Relaxed structures from a DFT study of these cases:
- the reaction Hf(C2H5)* + Cl* + C2H6(g) → Hf(C2H5)2* + HCl(g) at a top Hf atom (originally bonded to 4 O and 3 Cl) on chlorinated monoclinic HfO2(-111), with 9.2 Cl per nm²
- the reaction Hf(C2H5)2* + 2 Cl* → Hf vacancy + HfCl2(C2H5)2(g) at a top Hf atom (originally bonded to 4 O and 3 Cl) on chlorinated monoclinic HfO2(-111), with 9.2 Cl per nm²
- the reaction Hf* + 4 Cl* → Hf vacancy + HfCl4(g) at a top Hf atom (originally bonded to 4 O and 3 Cl) on chlorinated monoclinic HfO2(-111), with 9.2 Cl per nm²
- the reaction Hf* + 4 Cl* + 2 C2H6(g) → Hf vacancy + HfCl2(C2H5)2(g) + 2 HCl(g) at a top Hf atom (originally bonded to 4 O and 3 Cl) on chlorinated monoclinic HfO2(-111), with 9.2 Cl per nm²
- a top Hf atom (originally bonded to 4 O and 3 Cl) carrying 1 C2H5 (the surface has 1 Cl fewer) on chlorinated monoclinic HfO2(-111), with 9.2 Cl per nm²
- a top Hf atom (originally bonded to 4 O and 3 Cl) carrying 2 C2H5 (the surface has 2 Cl fewer) on chlorinated monoclinic HfO2(-111), with 9.2 Cl per nm²

They can include metastable forms and reference structures, such as a clean host or a free molecule. Learned potentials proposed many of the starting structures, and made any amorphous part.

A slab (C4Cl22H10Hf36O60), relaxed in r2SCAN+rVV10 with the first 42 atoms held:
132
Lattice="11.8704 0 0 -4.9449 11.0328 0 0 0 30" pbc="T T F"
Cl 4.511 2.11 6
Cl -1.092 5.788 6.001
Cl 5.171 9.465 6
Cl -0.351 2.509 6.469
Cl 5.913 6.187 6.468
Cl 0.31 9.863 6.469
Cl 7.944 3.608 6.684
Cl 2.34 7.286 6.684
Cl -3.265 10.963 6.684
Cl 7.888 0.628 6.99
Cl 2.283 4.305 6.99
Cl -3.322 7.982 6.99
O 10.39 0.469 8.192
Hf 9.594 2.335 8.177
O 4.785 4.146 8.191
Hf 3.989 6.012 8.177
O -0.821 7.824 8.192
Hf -1.616 9.69 8.177
Hf 3.752 2.41 8.281
Hf -1.853 6.087 8.281
Hf 4.413 9.765 8.281
O 4.139 0.48 8.472
O -1.466 4.158 8.473
O 4.799 7.835 8.473
Hf 6.124 0.074 8.667
Hf 0.519 3.752 8.666
Hf 6.784 7.429 8.666
O 1.78 2.051 8.759
O 8.045 5.729 8.76
O 2.44 9.406 8.759
Hf 0.452 0.42 8.874
Hf 6.717 4.098 8.874
Hf 1.112 7.775 8.874
O 5.896 2.092 9.122
O 0.29 5.77 9.121
O 6.556 9.447 9.121
O -0.585 2.196 9.509
O 5.681 5.873 9.509
O 0.076 9.551 9.509
O 8.383 2.891 9.671
O 2.777 6.569 9.671
O -2.828 10.246 9.671
O 3.759 2.919 10.391
O -1.843 6.597 10.387
O 4.426 10.282 10.388
O 6.627 0.193 10.744
O 1.018 3.867 10.748
O 7.288 7.55 10.749
O 0.228 0.291 10.985
O 6.496 3.966 10.991
O 0.886 7.645 10.985
Hf 5.442 2.031 11.276
Hf -0.157 5.709 11.281
Hf 6.103 9.383 11.283
O 4.194 0.408 11.445
O 4.855 7.764 11.428
O -1.415 4.089 11.452
Hf -0.276 2.316 11.622
Hf 5.982 6.002 11.646
Hf 0.386 9.67 11.624
Hf 8.525 3.486 11.674
Hf 2.926 7.155 11.664
Hf -2.68 10.838 11.661
O 9.671 1.691 11.837
O 4.067 5.358 11.827
O -1.539 9.048 11.835
Hf 8.431 0.058 11.973
Hf 2.817 3.742 11.984
Hf -2.786 7.415 11.971
O 1.752 1.822 12.296
O 8.012 5.505 12.307
O 2.418 9.179 12.279
O 7.236 1.9 12.518
O 1.64 5.588 12.51
O -3.968 9.279 12.507
O 4.496 2.82 12.888
O -1.106 6.52 12.877
O 5.15 10.172 12.893
O -0.126 2.908 13.64
O 0.542 10.26 13.644
O 6.097 6.568 13.667
O 3.273 7.27 13.715
O 8.826 3.585 13.757
O -2.348 10.957 13.753
O -3.237 7.375 14.127
O 3.05 11.014 14.144
O 2.387 3.685 14.155
Hf 1.541 1.688 14.412
Hf 7.735 5.395 14.426
Hf 2.236 9.013 14.39
O 0.207 0.064 14.504
O 6.47 3.716 14.527
O 0.873 7.423 14.501
Hf 7.742 2.009 14.556
Hf 2.184 5.744 14.577
Hf -3.47 9.39 14.553
O 9.721 1.609 14.816
O 4.151 5.26 14.841
O -1.487 8.974 14.82
Hf 4.499 3.336 14.964
Hf -1.11 7.035 14.95
Hf 5.153 10.7 14.986
Hf -1.377 3.454 15.119
O -2.178 5.314 15.103
Hf -0.692 10.794 15.139
O 3.437 1.625 15.184
O 4.096 8.962 15.222
Hf 4.894 7.071 15.304
Cl 6.01 1.418 16.24
Cl 0.356 5.138 16.21
Cl 6.689 8.841 16.254
H 6.785 4.876 16.404
H 7.751 6.381 16.352
C 6.726 5.969 16.533
Cl 0.328 2.18 16.601
Cl 1.008 9.502 16.612
C 2.906 6.789 16.687
Cl 8.626 3.219 16.849
H 1.928 7.247 16.825
Cl -2.597 10.589 16.834
H 2.825 5.743 17.011
Cl 9.467 0.012 17.32
Cl -1.799 7.32 17.289
Cl 4.062 3.672 17.369
H 4.914 7.453 17.466
C 3.825 7.486 17.686
H 3.591 8.543 17.79
C 6.7 6.075 18.075
H 6.743 7.111 18.415
H 5.807 5.601 18.477
H 7.571 5.566 18.494
H 3.795 6.997 18.661

A slab (C4Cl22H10Hf36O60), relaxed in r2SCAN+rVV10 with the first 42 atoms held:
132
Lattice="11.8704 0 0 -4.9449 11.0328 0 0 0 30" pbc="T T F"
Cl 4.511 2.11 6
Cl -1.092 5.788 6.001
Cl 5.171 9.465 6
Cl -0.351 2.509 6.469
Cl 5.913 6.187 6.468
Cl 0.31 9.863 6.469
Cl 7.944 3.608 6.684
Cl 2.34 7.286 6.684
Cl -3.265 10.963 6.684
Cl 7.888 0.628 6.99
Cl 2.283 4.305 6.99
Cl -3.322 7.982 6.99
O 10.39 0.469 8.192
Hf 9.594 2.335 8.177
O 4.785 4.146 8.191
Hf 3.989 6.012 8.177
O -0.821 7.824 8.192
Hf -1.616 9.69 8.177
Hf 3.752 2.41 8.281
Hf -1.853 6.087 8.281
Hf 4.413 9.765 8.281
O 4.139 0.48 8.472
O -1.466 4.158 8.473
O 4.799 7.835 8.473
Hf 6.124 0.074 8.667
Hf 0.519 3.752 8.666
Hf 6.784 7.429 8.666
O 1.78 2.051 8.759
O 8.045 5.729 8.76
O 2.44 9.406 8.759
Hf 0.452 0.42 8.874
Hf 6.717 4.098 8.874
Hf 1.112 7.775 8.874
O 5.896 2.092 9.122
O 0.29 5.77 9.121
O 6.556 9.447 9.121
O -0.585 2.196 9.509
O 5.681 5.873 9.509
O 0.076 9.551 9.509
O 8.383 2.891 9.671
O 2.777 6.569 9.671
O -2.828 10.246 9.671
O 3.759 2.92 10.391
O -1.843 6.597 10.387
O 4.426 10.282 10.388
O 6.626 0.193 10.744
O 1.018 3.867 10.748
O 7.288 7.549 10.749
O 0.228 0.292 10.985
O 6.496 3.966 10.992
O 0.886 7.645 10.985
Hf 5.442 2.031 11.276
Hf -0.157 5.709 11.281
Hf 6.102 9.383 11.283
O 4.194 0.408 11.444
O 4.855 7.764 11.428
O -1.415 4.09 11.452
Hf -0.276 2.316 11.622
Hf 5.982 6.002 11.646
Hf 0.386 9.671 11.624
Hf 8.525 3.486 11.674
Hf 2.926 7.155 11.664
Hf -2.68 10.838 11.661
O 9.671 1.692 11.837
O 4.067 5.358 11.826
O -1.539 9.048 11.834
Hf 8.431 0.058 11.973
Hf 2.817 3.742 11.984
Hf -2.786 7.416 11.971
O 1.752 1.822 12.296
O 8.012 5.505 12.308
O 2.418 9.179 12.279
O 7.236 1.9 12.518
O 1.64 5.588 12.51
O -3.968 9.279 12.507
O 4.496 2.82 12.888
O -1.106 6.52 12.878
O 5.15 10.172 12.893
O -0.126 2.908 13.64
O 0.542 10.26 13.644
O 6.097 6.567 13.668
O 3.272 7.27 13.716
O 8.826 3.585 13.757
O -2.349 10.956 13.753
O -3.237 7.375 14.127
O 3.05 11.015 14.143
O 2.387 3.685 14.155
Hf 1.541 1.688 14.412
Hf 7.735 5.395 14.426
Hf 2.236 9.013 14.389
O 0.207 0.064 14.504
O 6.47 3.716 14.526
O 0.874 7.423 14.501
Hf 7.742 2.01 14.555
Hf 2.183 5.744 14.577
Hf -3.47 9.39 14.553
O 9.721 1.609 14.816
O 4.15 5.26 14.841
O -1.487 8.974 14.82
Hf 4.499 3.336 14.964
Hf -1.11 7.035 14.951
Hf 5.153 10.7 14.987
Hf -1.377 3.454 15.119
O -2.177 5.314 15.103
Hf -0.692 10.794 15.139
O 3.437 1.625 15.183
O 4.097 8.962 15.222
Hf 4.893 7.071 15.306
Cl 6.011 1.418 16.239
Cl 0.358 5.138 16.211
Cl 6.69 8.841 16.254
H 6.778 4.875 16.405
H 7.748 6.377 16.354
C 6.721 5.967 16.534
Cl 0.328 2.18 16.601
Cl 1.008 9.502 16.612
C 2.908 6.791 16.689
Cl 8.626 3.22 16.849
H 1.927 7.243 16.825
Cl -2.597 10.589 16.834
H 2.832 5.745 17.016
Cl 9.468 0.013 17.32
Cl -1.8 7.32 17.29
Cl 4.061 3.67 17.369
H 4.91 7.467 17.473
C 3.821 7.496 17.689
H 3.582 8.553 17.787
C 6.695 6.074 18.077
H 6.745 7.11 18.415
H 5.796 5.608 18.478
H 7.56 5.558 18.497
H 3.788 7.013 18.667

A slab (C4Cl22H10Hf36O60), relaxed in r2SCAN+rVV10 with the first 42 atoms held:
132
Lattice="11.8704 0 0 -4.9449 11.0328 0 0 0 30" pbc="T T F"
Cl 4.511 2.11 6
Cl -1.092 5.788 6.001
Cl 5.171 9.465 6
Cl -0.351 2.509 6.469
Cl 5.913 6.187 6.468
Cl 0.31 9.863 6.469
Cl 7.944 3.608 6.684
Cl 2.34 7.286 6.684
Cl -3.265 10.963 6.684
Cl 7.888 0.628 6.99
Cl 2.283 4.305 6.99
Cl -3.322 7.982 6.99
O 10.39 0.469 8.192
Hf 9.594 2.335 8.177
O 4.785 4.146 8.191
Hf 3.989 6.012 8.177
O -0.821 7.824 8.192
Hf -1.616 9.69 8.177
Hf 3.752 2.41 8.281
Hf -1.853 6.087 8.281
Hf 4.413 9.765 8.281
O 4.139 0.48 8.472
O -1.466 4.158 8.473
O 4.799 7.835 8.473
Hf 6.124 0.074 8.667
Hf 0.519 3.752 8.666
Hf 6.784 7.429 8.666
O 1.78 2.051 8.759
O 8.045 5.729 8.76
O 2.44 9.406 8.759
Hf 0.452 0.42 8.874
Hf 6.717 4.098 8.874
Hf 1.112 7.775 8.874
O 5.896 2.092 9.122
O 0.29 5.77 9.121
O 6.556 9.447 9.121
O -0.585 2.196 9.509
O 5.681 5.873 9.509
O 0.076 9.551 9.509
O 8.383 2.891 9.671
O 2.777 6.569 9.671
O -2.828 10.246 9.671
O 3.76 2.916 10.388
O -1.841 6.595 10.393
O 4.425 10.286 10.387
O 6.626 0.196 10.746
O 1.018 3.869 10.749
O 7.291 7.547 10.746
O 0.227 0.289 10.985
O 6.496 3.966 10.989
O 0.884 7.643 10.986
Hf 5.444 2.03 11.272
Hf -0.155 5.706 11.285
Hf 6.101 9.382 11.281
O 4.193 0.406 11.441
O -1.417 4.088 11.445
O 4.854 7.765 11.419
Hf -0.28 2.316 11.625
Hf 5.986 6.001 11.643
Hf 0.384 9.668 11.624
Hf 8.522 3.496 11.681
Hf 2.929 7.157 11.659
Hf -2.68 10.835 11.66
O 9.668 1.697 11.846
O 4.067 5.358 11.821
O -1.538 9.038 11.842
Hf 8.431 0.062 11.973
Hf 2.817 3.742 11.977
Hf -2.787 7.4 11.978
O 1.748 1.82 12.294
O 8.001 5.51 12.317
O 2.416 9.181 12.276
O 7.24 1.913 12.519
O 1.645 5.595 12.509
O -3.968 9.268 12.502
O 4.495 2.818 12.88
O -1.112 6.484 12.897
O 5.146 10.171 12.891
O -0.136 2.91 13.643
O 6.1 6.595 13.649
O 0.538 10.261 13.642
O 3.286 7.278 13.716
O -2.35 10.948 13.744
O 8.839 3.617 13.777
O 2.386 3.679 14.137
O -3.227 7.369 14.146
O 3.047 11.027 14.144
Hf 1.532 1.687 14.409
Hf 2.236 9.022 14.387
O 0.205 0.058 14.497
O 6.467 3.728 14.511
Hf 7.722 5.425 14.47
O 0.881 7.426 14.509
Hf -3.467 9.39 14.535
Hf 7.74 2.026 14.556
Hf 2.191 5.739 14.566
O 9.718 1.616 14.82
O 4.157 5.255 14.8
O -1.486 8.967 14.829
Hf 4.489 3.328 14.943
Hf -1.102 7.032 14.974
Hf 5.154 10.708 14.986
Hf -1.389 3.468 15.129
Hf -0.69 10.788 15.141
O 3.437 1.609 15.15
O -2.228 5.343 15.242
O 4.095 8.971 15.223
Hf 4.887 7.083 15.264
Cl 5.987 1.472 16.243
Cl 0.386 5.086 16.167
Cl 6.707 8.784 16.211
H 6.784 4.715 16.495
Cl 0.307 2.155 16.597
C 6.503 5.776 16.576
Cl 1.085 9.571 16.596
C 2.935 6.79 16.683
H 1.96 7.261 16.801
Cl -2.606 10.58 16.828
Cl 8.625 3.174 16.87
H 5.454 5.549 16.872
H 2.826 5.745 16.999
Cl 3.843 3.605 17.326
Cl 4.59 11.015 17.333
Cl -1.37 7.417 17.365
H 4.908 7.632 17.427
H 8.282 6.384 17.694
C 3.847 7.462 17.714
C 7.215 6.241 17.855
H 3.502 8.462 17.966
H 6.828 7.179 18.253
H 7.102 5.486 18.637
H 3.944 6.854 18.616

A slab (C4Cl22H10Hf36O60), relaxed in r2SCAN+rVV10 with the first 42 atoms held:
132
Lattice="11.8704 0 0 -4.9449 11.0328 0 0 0 30" pbc="T T F"
Cl 4.511 2.11 6
Cl -1.092 5.788 6.001
Cl 5.171 9.465 6
Cl -0.351 2.509 6.469
Cl 5.913 6.187 6.468
Cl 0.31 9.863 6.469
Cl 7.944 3.608 6.684
Cl 2.34 7.286 6.684
Cl -3.265 10.963 6.684
Cl 7.888 0.628 6.99
Cl 2.283 4.305 6.99
Cl -3.322 7.982 6.99
O 10.39 0.469 8.192
Hf 9.594 2.335 8.177
O 4.785 4.146 8.191
Hf 3.989 6.012 8.177
O -0.821 7.824 8.192
Hf -1.616 9.69 8.177
Hf 3.752 2.41 8.281
Hf -1.853 6.087 8.281
Hf 4.413 9.765 8.281
O 4.139 0.48 8.472
O -1.466 4.158 8.473
O 4.799 7.835 8.473
Hf 6.124 0.074 8.667
Hf 0.519 3.752 8.666
Hf 6.784 7.429 8.666
O 1.78 2.051 8.759
O 8.045 5.729 8.76
O 2.44 9.406 8.759
Hf 0.452 0.42 8.874
Hf 6.717 4.098 8.874
Hf 1.112 7.775 8.874
O 5.896 2.092 9.122
O 0.29 5.77 9.121
O 6.556 9.447 9.121
O -0.585 2.196 9.509
O 5.681 5.873 9.509
O 0.076 9.551 9.509
O 8.383 2.891 9.671
O 2.777 6.569 9.671
O -2.828 10.246 9.671
O 3.76 2.916 10.388
O -1.841 6.596 10.393
O 4.425 10.286 10.387
O 6.626 0.196 10.746
O 1.018 3.869 10.75
O 7.291 7.547 10.746
O 0.226 0.289 10.985
O 6.496 3.966 10.989
O 0.884 7.643 10.986
Hf 5.444 2.03 11.271
Hf -0.155 5.706 11.285
Hf 6.101 9.382 11.281
O 4.193 0.406 11.44
O -1.417 4.088 11.445
O 4.854 7.765 11.419
Hf -0.28 2.316 11.625
Hf 5.986 6.001 11.643
Hf 0.384 9.668 11.623
Hf 8.523 3.496 11.681
Hf 2.929 7.157 11.659
Hf -2.68 10.835 11.659
O 9.668 1.697 11.846
O 4.067 5.358 11.821
O -1.538 9.038 11.841
Hf 8.432 0.062 11.974
Hf 2.817 3.742 11.977
Hf -2.787 7.4 11.978
O 1.748 1.82 12.294
O 8.001 5.51 12.317
O 2.417 9.181 12.276
O 7.24 1.913 12.519
O 1.645 5.595 12.509
O -3.968 9.268 12.501
O 4.495 2.818 12.88
O -1.112 6.484 12.897
O 5.147 10.172 12.891
O -0.137 2.91 13.644
O 0.538 10.26 13.642
O 6.1 6.595 13.65
O 3.286 7.278 13.716
O -2.35 10.948 13.744
O 8.84 3.617 13.777
O 2.386 3.679 14.137
O -3.227 7.369 14.147
O 3.047 11.027 14.144
Hf 1.532 1.687 14.409
Hf 2.237 9.022 14.386
O 0.205 0.058 14.496
O 6.467 3.728 14.511
Hf 7.721 5.425 14.47
O 0.881 7.426 14.507
Hf -3.467 9.391 14.534
Hf 7.74 2.026 14.555
Hf 2.191 5.739 14.566
O 9.717 1.616 14.821
O 4.156 5.255 14.801
O -1.486 8.967 14.829
Hf 4.489 3.328 14.943
Hf -1.102 7.032 14.975
Hf 5.154 10.708 14.987
O 3.437 1.609 15.148
Hf -1.39 3.468 15.129
Hf -0.69 10.788 15.141
O -2.229 5.343 15.243
O 4.097 8.971 15.222
Hf 4.887 7.083 15.265
Cl 5.987 1.472 16.243
Cl 0.387 5.086 16.167
Cl 6.71 8.783 16.212
H 6.785 4.717 16.496
Cl 0.307 2.155 16.597
C 6.5 5.776 16.578
Cl 1.088 9.573 16.596
C 2.935 6.791 16.685
H 1.958 7.259 16.802
Cl -2.604 10.58 16.828
Cl 8.625 3.174 16.87
H 5.452 5.548 16.877
H 2.831 5.745 17.001
Cl 3.839 3.602 17.324
Cl 4.593 11.014 17.335
Cl -1.364 7.418 17.366
H 4.904 7.645 17.423
H 8.274 6.432 17.677
C 3.845 7.468 17.713
C 7.216 6.247 17.852
H 3.495 8.468 17.962
H 6.8 7.163 18.271
H 7.146 5.476 18.624
H 3.947 6.864 18.615

A slab (C4Cl22H10Hf36O60), relaxed in r2SCAN+rVV10 with the first 42 atoms held:
132
Lattice="11.8704 0 0 -4.9449 11.0328 0 0 0 30" pbc="T T F"
Cl 4.511 2.11 6
Cl -1.092 5.788 6.001
Cl 5.171 9.465 6
Cl -0.351 2.509 6.469
Cl 5.913 6.187 6.468
Cl 0.31 9.863 6.469
Cl 7.944 3.608 6.684
Cl 2.34 7.286 6.684
Cl -3.265 10.963 6.684
Cl 7.888 0.628 6.99
Cl 2.283 4.305 6.99
Cl -3.322 7.982 6.99
O 10.39 0.469 8.192
Hf 9.594 2.335 8.177
O 4.785 4.146 8.191
Hf 3.989 6.012 8.177
O -0.821 7.824 8.192
Hf -1.616 9.69 8.177
Hf 3.752 2.41 8.281
Hf -1.853 6.087 8.281
Hf 4.413 9.765 8.281
O 4.139 0.48 8.472
O -1.466 4.158 8.473
O 4.799 7.835 8.473
Hf 6.124 0.074 8.667
Hf 0.519 3.752 8.666
Hf 6.784 7.429 8.666
O 1.78 2.051 8.759
O 8.045 5.729 8.76
O 2.44 9.406 8.759
Hf 0.452 0.42 8.874
Hf 6.717 4.098 8.874
Hf 1.112 7.775 8.874
O 5.896 2.092 9.122
O 0.29 5.77 9.121
O 6.556 9.447 9.121
O -0.585 2.196 9.509
O 5.681 5.873 9.509
O 0.076 9.551 9.509
O 8.383 2.891 9.671
O 2.777 6.569 9.671
O -2.828 10.246 9.671
O 3.758 2.923 10.37
O -1.861 6.609 10.39
O 4.443 10.276 10.412
O 6.635 0.193 10.741
O 1.005 3.867 10.739
O 7.274 7.55 10.759
O 0.233 0.287 10.998
O 6.489 3.966 10.965
O 0.882 7.647 11.001
Hf 5.454 2.009 11.225
Hf -0.181 5.712 11.294
Hf 6.102 9.373 11.303
O 4.842 7.753 11.441
O 4.2 0.412 11.456
O -1.416 4.075 11.462
Hf 5.96 5.973 11.545
Hf -0.273 2.306 11.632
Hf 0.393 9.662 11.64
Hf 8.53 3.457 11.67
Hf -2.683 10.841 11.687
O 9.675 1.675 11.842
O 4.053 5.362 11.83
Hf 2.896 7.161 11.753
O -1.544 9.057 11.831
Hf 8.409 0.069 11.985
Hf 2.77 3.781 11.95
Hf -2.773 7.449 11.992
O 1.762 1.844 12.313
O 7.964 5.503 12.307
O 2.444 9.19 12.287
O 7.24 1.948 12.494
O 1.576 5.59 12.52
O -3.96 9.292 12.549
O 4.505 2.847 12.799
O -1.166 6.485 12.89
O 5.163 10.144 12.949
O 0.508 10.161 13.62
O -0.157 2.796 13.652
O 8.911 3.588 13.768
O 3.083 7.243 13.82
O -2.342 11.017 13.787
Cl 5.783 6.634 13.987
O 8.026 0.015 14.095
O 2.544 3.796 14.08
O -3.219 7.341 14.145
Hf 1.496 1.7 14.442
Hf 7.893 5.335 14.364
Hf 2.192 9.034 14.425
O 0.219 0.087 14.638
Hf 7.664 2.013 14.634
O 6.513 3.865 14.582
Hf 4.584 3.148 14.747
Hf 1.941 5.75 14.683
O 0.805 7.539 14.667
Hf -3.432 9.382 14.653
O -1.474 8.977 14.908
O 9.722 1.581 15.045
Hf -1.118 6.96 15.038
Hf 5.126 10.674 14.957
O 5.744 1.466 15.06
O 0.099 5.117 15.089
Hf -0.666 10.923 15.125
Hf -1.315 3.548 15.159
O 3.308 1.732 15.402
O -2.357 5.295 15.477
O 3.809 9.194 15.661
Cl 6.674 8.594 16.151
Cl 4.026 4.941 16.303
Cl 0.448 2.557 16.661
Cl 1.035 10.008 16.664
Cl 8.244 3.047 16.884
Cl -2.618 10.563 16.866
Cl 2.165 7.02 17.25
Cl -1.247 7.23 17.42
Cl 5.074 10.99 17.618
Hf 3.824 8.812 17.736
H 5.564 6.698 18.227
C 5.204 7.536 18.836
H 7.114 8.584 18.944
H 2.392 10.685 19.209
H 0.703 8.781 19.38
C 2.698 9.652 19.406
H 4.479 7.088 19.543
C 6.357 8.175 19.617
C 1.559 8.86 20.053
H 3.545 9.735 20.116
H 6.013 8.998 20.249
H 6.858 7.453 20.268
H 1.861 7.839 20.301
H 1.211 9.328 20.979

A slab (C4Cl22H10Hf36O60), relaxed in r2SCAN+rVV10 with the first 42 atoms held:
132
Lattice="11.8704 0 0 -4.9449 11.0328 0 0 0 30" pbc="T T F"
Cl 4.511 2.11 6
Cl -1.092 5.788 6.001
Cl 5.171 9.465 6
Cl -0.351 2.509 6.469
Cl 5.913 6.187 6.468
Cl 0.31 9.863 6.469
Cl 7.944 3.608 6.684
Cl 2.34 7.286 6.684
Cl -3.265 10.963 6.684
Cl 7.888 0.628 6.99
Cl 2.283 4.305 6.99
Cl -3.322 7.982 6.99
O 10.39 0.469 8.192
Hf 9.594 2.335 8.177
O 4.785 4.146 8.191
Hf 3.989 6.012 8.177
O -0.821 7.824 8.192
Hf -1.616 9.69 8.177
Hf 3.752 2.41 8.281
Hf -1.853 6.087 8.281
Hf 4.413 9.765 8.281
O 4.139 0.48 8.472
O -1.466 4.158 8.473
O 4.799 7.835 8.473
Hf 6.124 0.074 8.667
Hf 0.519 3.752 8.666
Hf 6.784 7.429 8.666
O 1.78 2.051 8.759
O 8.045 5.729 8.76
O 2.44 9.406 8.759
Hf 0.452 0.42 8.874
Hf 6.717 4.098 8.874
Hf 1.112 7.775 8.874
O 5.896 2.092 9.122
O 0.29 5.77 9.121
O 6.556 9.447 9.121
O -0.585 2.196 9.509
O 5.681 5.873 9.509
O 0.076 9.551 9.509
O 8.383 2.891 9.671
O 2.777 6.569 9.671
O -2.828 10.246 9.671
O 3.755 2.928 10.387
O -1.869 6.602 10.382
O 4.447 10.271 10.404
O 6.629 0.197 10.739
O 1.015 3.852 10.743
O 7.27 7.544 10.754
O 0.251 0.301 11.007
O 6.492 3.964 10.966
O 0.874 7.643 10.997
Hf 5.446 2.02 11.252
Hf -0.185 5.703 11.279
Hf 6.109 9.374 11.294
O 4.193 0.412 11.451
O -1.414 4.073 11.468
Hf 5.956 5.968 11.548
O 4.858 7.755 11.474
Hf -0.256 2.316 11.643
Hf 0.388 9.664 11.627
Hf 8.533 3.448 11.671
Hf 2.898 7.166 11.725
Hf -2.677 10.843 11.693
O 9.687 1.674 11.831
O 4.046 5.372 11.79
O -1.554 9.054 11.824
Hf 8.409 0.071 11.97
Hf 2.82 3.766 11.998
Hf -2.778 7.441 11.983
O 7.948 5.504 12.315
O 2.434 9.2 12.256
O 1.78 1.861 12.373
O 7.258 1.931 12.491
O 1.566 5.571 12.488
O -3.973 9.279 12.543
O 4.523 2.844 12.834
O -1.174 6.489 12.88
O 5.164 10.144 12.937
O 0.483 10.157 13.61
O -0.144 2.774 13.678
O 8.936 3.582 13.765
O 3.047 7.258 13.772
O -2.361 10.973 13.787
Cl 5.67 6.462 14.076
O -3.257 7.323 14.135
O 3.069 11.017 14.079
O 2.715 3.961 14.206
Hf 7.873 5.304 14.368
Hf 2.173 9.034 14.395
Hf 1.453 1.637 14.482
O 6.552 3.788 14.52
O 0.2 0.05 14.648
Hf 7.656 1.983 14.63
Hf 1.841 5.789 14.591
Hf -3.447 9.355 14.64
O 0.756 7.566 14.652
Hf 4.611 3.158 14.887
O -1.504 8.955 14.939
Hf 5.102 10.639 14.938
O 9.717 1.542 15.027
O 0.034 5.102 15.027
Hf -1.157 6.947 15.035
O 5.751 1.42 15.094
Hf -0.671 10.908 15.125
Hf -1.352 3.535 15.177
O 3.292 1.702 15.346
O 9.476 5.298 15.502
O 3.808 9.137 15.616
Cl 6.649 8.559 16.12
Cl 1.043 9.898 16.647
Cl 0.436 2.557 16.674
Cl 8.318 3.038 16.867
Cl 2.561 6.582 16.949
Cl -2.651 10.572 16.861
Cl 4.701 4.173 17.033
Cl -1.09 7.152 17.425
Cl 5.008 10.902 17.639
Hf 3.945 8.646 17.651
H 5.791 6.595 18.119
C 5.359 7.396 18.728
H 7.205 8.543 18.921
H 0.808 8.17 19.21
H 2.296 10.227 19.226
C 2.708 9.22 19.341
H 4.64 6.89 19.402
C 6.442 8.095 19.561
C 1.653 8.258 19.894
H 2.051 7.251 20.041
H 3.537 9.327 20.07
H 6.949 7.397 20.232
H 6.032 8.897 20.179
H 1.264 8.594 20.859
